Relaxed structures: R-3m Ti5Al2C3(0001) on 4H SiC(0001)A

4 cells of Ti5Al2C3(0001) on 4 of SiC(0001)A, with [2-1-10] along [11-20]; the film is strained by +0.4% and +0.4% in the plane and −0.2% along its normal. The learned potential PET-MAD placed the film on the substrate, for up to three pairs of terminations. DFT then relaxed up to 6 Å on each side of the interface, with the rest of the substrate held and the rest of the film rigid, and the same atoms of each slab alone.

The interface (8 Al, 52 C, 40 Si and 20 Ti atoms), relaxed in r2SCAN+rVV10:
120
Lattice="6.1479 0 0 -3.074 5.3243 0 0 0 53.76" pbc="T T F"
Si 3.072 1.773 7.061
C 1.629 0.942 7.989
C 4.512 0.941 7.987
C 3.071 3.441 7.984
C -0.004 3.549 8.123
Si 3.071 5.324 8.333
Si -1.455 2.71 8.681
Si 1.448 2.712 8.68
Si -0.003 5.225 8.682
C 3.073 5.324 10.388
C 3.073 0.009 10.56
C 1.545 2.656 10.559
C 4.6 2.656 10.559
Si -0.001 1.761 11.126
Si -1.55 4.443 11.126
Si 1.548 4.443 11.126
Si 3.073 1.773 11.159
C 0 1.775 13.028
C 3.074 1.775 13.028
C -1.537 4.437 13.028
C 1.537 4.437 13.028
Si 0 0 13.652
Si 3.074 0 13.652
Si -1.537 2.662 13.652
Si 1.537 2.662 13.652
C 0 0 15.537
C 3.074 0 15.537
C -1.537 2.662 15.537
C 1.537 2.662 15.537
Si 1.537 0.887 16.168
Si 4.611 0.887 16.168
Si 0 3.549 16.168
Si 3.074 3.549 16.168
C 1.537 0.887 18.06
C 4.611 0.887 18.06
C 0 3.549 18.06
C 3.074 3.549 18.06
Si 0 0 18.683
Si 3.074 0 18.683
Si -1.537 2.662 18.683
Si 1.537 2.662 18.683
C 0 0 20.569
C 3.074 0 20.569
C -1.537 2.662 20.569
C 1.537 2.662 20.569
Si 0 1.775 21.199
Si 3.074 1.775 21.199
Si -1.537 4.437 21.199
Si 1.537 4.437 21.199
C 0 1.775 23.091
C 3.074 1.775 23.091
C -1.537 4.437 23.091
C 1.537 4.437 23.091
Si 0 0 23.714
Si 3.074 0 23.714
Si -1.537 2.662 23.714
Si 1.537 2.662 23.714
C 0 0 25.6
C 3.074 0 25.6
C -1.537 2.662 25.6
C 1.537 2.662 25.6
Si 4.611 0.88 26.227
Si 0.006 3.553 26.227
Si 3.068 3.553 26.227
Si 1.537 0.887 26.251
C 1.537 0.887 28.15
C 4.611 0.879 28.117
C 0.007 3.553 28.117
C 3.067 3.553 28.117
Si -1.537 2.662 28.662
Si 1.537 2.681 28.786
Si 0.017 5.314 28.785
Si 3.057 5.314 28.786
C -1.537 2.662 30.542
C 1.537 2.681 30.666
C 0.016 5.314 30.664
C 3.057 5.314 30.665
Si 0.012 1.767 31.018
Si 3.062 1.767 31.016
Si -1.537 4.45 31.016
Ti 0.005 0.003 32.872
Ti 3.066 0.004 32.872
Ti 1.536 2.655 32.872
Ti 4.609 2.662 32.938
C 1.535 0.888 33.966
C 4.61 0.883 33.989
C 0.003 3.551 33.989
C 3.068 3.552 33.99
Ti 0.004 1.772 35.273
Ti 3.068 1.772 35.273
Ti -1.539 4.443 35.273
Ti 1.535 4.437 35.251
C 1.537 2.662 36.557
C 4.611 2.662 36.558
C -3.074 5.324 36.557
C 0 5.324 36.559
Ti 1.537 0.887 37.632
Ti 4.611 0.887 37.632
Ti 0 3.549 37.632
Ti 3.074 3.549 37.632
Al 0 1.774 39.914
Al 3.074 1.774 39.914
Al -1.537 4.436 39.914
Al 1.537 4.436 39.914
Ti 1.538 0.887 42.16
Ti 4.612 0.887 42.16
Ti 0.001 3.549 42.16
Ti 3.075 3.549 42.16
C 0.001 0 43.3
C 3.075 0 43.3
C -1.536 2.662 43.3
C 1.538 2.662 43.3
Ti 0.001 1.774 44.457
Ti 3.075 1.774 44.457
Ti -1.536 4.437 44.457
Ti 1.538 4.437 44.457
Al 1.541 0.891 46.681
Al 4.615 0.891 46.681
Al 0.004 3.553 46.681
Al 3.078 3.553 46.681

The slab of 4H SiC(0001)A alone (40 C and 40 Si atoms), relaxed in r2SCAN+rVV10:
80
Lattice="6.1479 0 0 -3.074 5.3243 0 0 0 38.4" pbc="T T F"
Si 3.072 1.773 7.265
C 1.629 0.942 8.193
C 4.512 0.941 8.191
C 3.071 3.441 8.188
C -0.004 3.549 8.326
Si 3.071 5.324 8.537
Si -1.455 2.71 8.885
Si 1.448 2.712 8.883
Si -0.003 5.225 8.885
C 3.073 5.324 10.592
C 3.073 0.009 10.764
C 1.545 2.656 10.762
C 4.6 2.656 10.762
Si -0.001 1.761 11.329
Si -1.55 4.443 11.329
Si 1.548 4.443 11.329
Si 3.073 1.773 11.362
C 0 1.775 13.232
C 3.074 1.775 13.232
C -1.537 4.437 13.232
C 1.537 4.437 13.232
Si 0 0 13.855
Si 3.074 0 13.855
Si -1.537 2.662 13.855
Si 1.537 2.662 13.855
C 0 0 15.741
C 3.074 0 15.741
C -1.537 2.662 15.741
C 1.537 2.662 15.741
Si 1.537 0.887 16.371
Si 4.611 0.887 16.371
Si 0 3.549 16.371
Si 3.074 3.549 16.371
C 1.537 0.887 18.263
C 4.611 0.887 18.263
C 0 3.549 18.263
C 3.074 3.549 18.263
Si 0 0 18.886
Si 3.074 0 18.886
Si -1.537 2.662 18.886
Si 1.537 2.662 18.886
C 0 0 20.772
C 3.074 0 20.772
C -1.537 2.662 20.772
C 1.537 2.662 20.772
Si 0 1.775 21.403
Si 3.074 1.775 21.403
Si -1.537 4.437 21.403
Si 1.537 4.437 21.403
C 0 1.775 23.295
C 3.074 1.775 23.295
C -1.537 4.437 23.295
C 1.537 4.437 23.295
Si 0 0 23.918
Si 3.074 0 23.918
Si -1.537 2.662 23.918
Si 1.537 2.662 23.918
C 0 0 25.803
C 3.074 0 25.803
C -1.537 2.662 25.803
C 1.537 2.662 25.803
Si 1.537 0.887 26.446
Si 4.611 0.882 26.427
Si 0.005 3.552 26.427
Si 3.069 3.552 26.427
C 1.537 0.887 28.318
C 4.611 0.884 28.33
C 0.003 3.551 28.33
C 3.07 3.552 28.33
Si 4.61 2.662 28.878
Si 1.536 2.679 28.989
Si 0.015 5.315 28.989
Si 3.059 5.316 28.989
C 4.609 2.663 30.843
C 0.003 0.003 30.875
C 3.07 0.002 30.871
C 1.536 2.658 30.875
Si 0.045 1.748 31.125
Si 3.025 1.746 31.123
Si -1.537 4.493 31.123

The strained slab of R-3m Ti5Al2C3(0001) alone (8 Al, 12 C and 20 Ti atoms), relaxed in r2SCAN+rVV10:
40
Lattice="6.1479 0 0 -3.074 5.3243 0 0 0 26.88" pbc="T T F"
Ti -1.536 2.66 6.576
Ti 1.538 2.659 6.576
Ti -3.073 5.322 6.576
Ti 0.001 5.322 6.576
C 1.537 0.885 7.59
C 4.611 0.885 7.59
C 0 3.547 7.59
C 3.074 3.547 7.59
Ti 0 1.773 8.918
Ti 3.074 1.773 8.918
Ti -1.538 4.435 8.918
Ti 1.537 4.435 8.918
C 1.538 2.659 10.194
C 4.612 2.659 10.194
C 0.001 5.321 10.195
C 3.075 5.321 10.194
Ti 1.538 0.885 11.264
Ti 4.612 0.885 11.264
Ti 0.001 3.547 11.264
Ti 3.075 3.547 11.264
Al 0.001 1.772 13.546
Al 3.075 1.772 13.546
Al -1.536 4.434 13.546
Al 1.538 4.434 13.546
Ti 1.539 0.885 15.791
Ti 4.613 0.885 15.791
Ti 0.002 3.547 15.791
Ti 3.076 3.547 15.791
C -1.535 2.66 16.931
C 1.539 2.66 16.931
C -3.072 5.322 16.931
C 0.002 5.322 16.931
Ti 0.002 1.772 18.089
Ti 3.075 1.772 18.089
Ti -1.535 4.435 18.089
Ti 1.538 4.435 18.089
Al 1.542 0.888 20.313
Al 4.616 0.888 20.313
Al 0.005 3.551 20.313
Al 3.079 3.551 20.313

The interface (8 Al, 52 C, 40 Si and 20 Ti atoms), relaxed in r2SCAN+rVV10:
120
Lattice="6.1479 0 0 -3.074 5.3243 0 0 0 53.76" pbc="T T F"
C 1.532 0.915 7.141
C 3.045 3.537 7.146
C 0.015 3.538 7.151
Si 1.531 2.664 7.571
Si -1.545 2.845 7.646
Si -0.171 5.233 7.648
Si -2.903 5.225 7.655
C 3.09 0.01 9.556
C 6.129 0.01 9.557
C 4.609 2.639 9.557
C 1.536 2.662 9.562
Si 0.011 1.781 10.163
Si 3.061 1.78 10.164
Si -1.537 4.435 10.165
Si 1.536 4.423 10.163
C 0 1.775 12.059
C 3.074 1.775 12.059
C -1.537 4.437 12.059
C 1.537 4.437 12.059
Si 0 0 12.682
Si 3.074 0 12.682
Si -1.537 2.662 12.682
Si 1.537 2.662 12.682
C 0 0 14.568
C 3.074 0 14.568
C -1.537 2.662 14.568
C 1.537 2.662 14.568
Si 1.537 0.887 15.199
Si 4.611 0.887 15.199
Si 0 3.549 15.199
Si 3.074 3.549 15.199
C 1.537 0.887 17.091
C 4.611 0.887 17.091
C 0 3.549 17.091
C 3.074 3.549 17.091
Si 0 0 17.714
Si 3.074 0 17.714
Si -1.537 2.662 17.714
Si 1.537 2.662 17.714
C 0 0 19.599
C 3.074 0 19.599
C -1.537 2.662 19.599
C 1.537 2.662 19.599
Si 0 1.775 20.23
Si 3.074 1.775 20.23
Si -1.537 4.437 20.23
Si 1.537 4.437 20.23
C 0 1.775 22.122
C 3.074 1.775 22.122
C -1.537 4.437 22.122
C 1.537 4.437 22.122
Si 0 0 22.745
Si 3.074 0 22.745
Si -1.537 2.662 22.745
Si 1.537 2.662 22.745
C 0 0 24.631
C 3.074 0 24.631
C -1.537 2.662 24.631
C 1.537 2.662 24.631
Si 1.537 0.887 25.261
Si 4.611 0.887 25.261
Si 0 3.549 25.261
Si 3.074 3.549 25.261
C 3.074 3.549 27.125
C 1.541 0.885 27.166
C 4.607 0.885 27.166
C 0 3.554 27.166
Si 3.074 0 27.817
Si 1.554 2.672 27.764
Si 4.595 2.672 27.763
Si 3.074 5.305 27.763
C 1.56 2.675 29.637
C 4.59 2.675 29.636
C 3.074 5.299 29.637
C 3.074 0.001 29.754
Si 0.001 1.775 30.125
Si 3.075 1.794 30.375
Si -1.553 4.427 30.375
Si 1.553 4.428 30.373
C 0 1.776 31.876
Ti 3.075 0.001 32.847
Ti -0.002 0.052 32.855
Ti -1.495 2.639 32.861
Ti 1.492 2.64 32.855
C 1.563 0.874 33.991
C 4.583 0.874 33.991
C -0.001 3.582 33.991
C 3.074 3.551 33.989
Ti 3.073 1.782 35.24
Ti -1.543 4.436 35.24
Ti 1.54 4.437 35.241
Ti 0 1.776 35.283
C 0.001 0.003 36.555
C 3.074 0.002 36.562
C -1.535 2.662 36.553
C 1.536 2.662 36.555
Ti 1.536 0.889 37.63
Ti 4.611 0.889 37.63
Ti -0.001 3.551 37.63
Ti 3.074 3.551 37.63
Al 0 1.776 39.912
Al 3.074 1.776 39.912
Al -1.537 4.438 39.912
Al 1.537 4.438 39.912
Ti 1.538 0.889 42.157
Ti 4.612 0.889 42.157
Ti 0.001 3.551 42.157
Ti 3.075 3.551 42.157
C 0.001 0.002 43.297
C 3.075 0.002 43.297
C -1.536 2.664 43.297
C 1.538 2.664 43.297
Ti 0.001 1.777 44.455
Ti 3.075 1.777 44.455
Ti -1.536 4.439 44.455
Ti 1.537 4.439 44.455
Al 1.541 0.893 46.679
Al 4.615 0.893 46.679
Al 0.004 3.555 46.679
Al 3.078 3.555 46.679

The interface (8 Al, 52 C, 40 Si and 20 Ti atoms), relaxed in r2SCAN+rVV10:
120
Lattice="6.1479 0 0 -3.074 5.3243 0 0 0 53.76" pbc="T T F"
C 0.018 0.01 7.142
C 3.049 0.013 7.148
C 1.536 2.64 7.151
Si 1.532 0.888 7.579
Si 0.149 3.639 7.649
Si 2.921 3.638 7.647
Si 4.608 0.702 7.652
C 1.536 0.887 9.566
C 4.61 0.903 9.561
C -0.016 3.542 9.56
C 3.088 3.54 9.56
Si 0.014 0.008 10.144
Si 3.058 0.009 10.146
Si 1.536 2.645 10.145
Si 4.611 2.661 10.154
C 0 0 12.044
C 3.074 0 12.044
C -1.537 2.662 12.044
C 1.537 2.662 12.044
Si 0 1.775 12.675
Si 3.074 1.775 12.675
Si -1.537 4.437 12.675
Si 1.537 4.437 12.675
C 0 1.775 14.567
C 3.074 1.775 14.567
C -1.537 4.437 14.567
C 1.537 4.437 14.567
Si 0 0 15.19
Si 3.074 0 15.19
Si -1.537 2.662 15.19
Si 1.537 2.662 15.19
C 0 0 17.076
C 3.074 0 17.076
C -1.537 2.662 17.076
C 1.537 2.662 17.076
Si 1.537 0.887 17.707
Si 4.611 0.887 17.707
Si 0 3.549 17.707
Si 3.074 3.549 17.707
C 1.537 0.887 19.598
C 4.611 0.887 19.598
C 0 3.549 19.598
C 3.074 3.549 19.598
Si 0 0 20.222
Si 3.074 0 20.222
Si -1.537 2.662 20.222
Si 1.537 2.662 20.222
C 0 0 22.107
C 3.074 0 22.107
C -1.537 2.662 22.107
C 1.537 2.662 22.107
Si 0 1.775 22.738
Si 3.074 1.775 22.738
Si -1.537 4.437 22.738
Si 1.537 4.437 22.738
C 0 1.775 24.63
C 3.074 1.775 24.63
C -1.537 4.437 24.63
C 1.537 4.437 24.63
Si 0 0 25.253
Si 3.074 0 25.253
Si -1.537 2.662 25.253
Si 1.537 2.662 25.253
C 3.08 0.004 27.138
C 6.141 0.004 27.138
C 4.611 2.655 27.138
C 1.537 2.662 27.152
Si 1.537 0.868 27.759
Si 4.611 0.888 27.8
Si -0.016 3.559 27.758
Si 3.091 3.559 27.758
C 1.537 0.862 29.64
C -0.022 3.562 29.639
C 3.097 3.563 29.64
C 4.611 0.888 29.745
Si 1.537 2.662 30.119
Si -1.536 2.68 30.375
Si -3.059 5.316 30.373
Si -0.015 5.315 30.375
C 1.536 2.663 31.873
Ti 4.611 0.888 32.846
Ti 1.534 0.939 32.851
Ti 0.041 3.527 32.856
Ti 3.028 3.527 32.851
C -0.028 1.762 33.988
C 3.099 1.761 33.989
C -1.537 4.438 33.983
C 1.535 4.469 33.988
Ti 0.002 0 35.237
Ti -1.539 2.669 35.236
Ti -0.006 5.323 35.236
Ti 1.536 2.664 35.279
C 0.001 3.55 36.549
C 1.537 0.89 36.551
C 4.61 0.889 36.558
C 3.072 3.549 36.551
Ti -0.001 1.776 37.626
Ti 3.073 1.776 37.626
Ti -1.538 4.439 37.626
Ti 1.536 4.439 37.626
Al -0.001 0.002 39.908
Al 3.073 0.002 39.908
Al -1.538 2.664 39.908
Al 1.536 2.664 39.908
Ti 0 1.777 42.153
Ti 3.074 1.777 42.153
Ti -1.537 4.439 42.153
Ti 1.537 4.439 42.153
C 1.537 0.889 43.293
C 4.611 0.889 43.293
C 0 3.551 43.293
C 3.074 3.551 43.293
Ti 0 0.002 44.451
Ti 3.074 0.002 44.451
Ti -1.537 2.664 44.451
Ti 1.537 2.664 44.451
Al 0.003 1.78 46.675
Al 3.077 1.78 46.675
Al -1.534 4.442 46.675
Al 1.54 4.442 46.675
